Relaxed crystal structures

TbBi2O4Br (P4/mmm), relaxed in r2SCAN:
{"group": "P4/mmm", "cell": {"a": 3.886, "c": 9.265}, "sites": [["Tb", "1a", 0, 0, 0], ["Bi", "2h", 0.5, 0.5, 0.2683], ["O", "4i", 0, 0.5, 0.1497], ["Br", "1b", 0, 0, 0.5]]}

Bi2InO4F (C2/m), relaxed in r2SCAN:
{"group": "C2/m", "cell": {"a": 10.642, "b": 3.423, "c": 6.812, "beta": 114.89}, "sites": [["Bi", "4i", 0.1958, 0, 0.7023], ["In", "2a", 0, 0, 0], ["O", "4i", 0.1746, 0, 0.3223], ["O", "4i", 0.377, 0, 0.034], ["F", "2d", 0, 0.5, 0.5]]}

Bi2InO4F (P4/mmm), relaxed in r2SCAN:
{"group": "P4/mmm", "cell": {"a": 3.747, "c": 8.456}, "sites": [["In", "1a", 0, 0, 0], ["Bi", "2h", 0.5, 0.5, 0.2933], ["O", "4i", 0, 0.5, 0.157], ["F", "1b", 0, 0, 0.5]]}

Bi2InO4F (I-4m2), relaxed in r2SCAN:
{"group": "I-4m2", "cell": {"a": 3.813, "c": 17.513}, "sites": [["In", "2a", 0, 0, 0], ["Bi", "4e", 0, 0, 0.3594], ["O", "4f", 0, 0.5, 0.0729], ["O", "4f", 0, 0.5, 0.9217], ["F", "2c", 0, 0.5, 0.25]]}

Bi2InO4F (P2/m), relaxed in r2SCAN:
{"group": "P2/m", "cell": {"a": 3.836, "b": 3.728, "c": 8.454, "beta": 100.13}, "sites": [["In", "1a", 0, 0, 0], ["Bi", "2n", 0.6154, 0.5, 0.2966], ["O", "2n", 0.0457, 0.5, 0.1614], ["O", "2m", 0.5442, 0, 0.1568], ["F", "1c", 0, 0, 0.5]]}
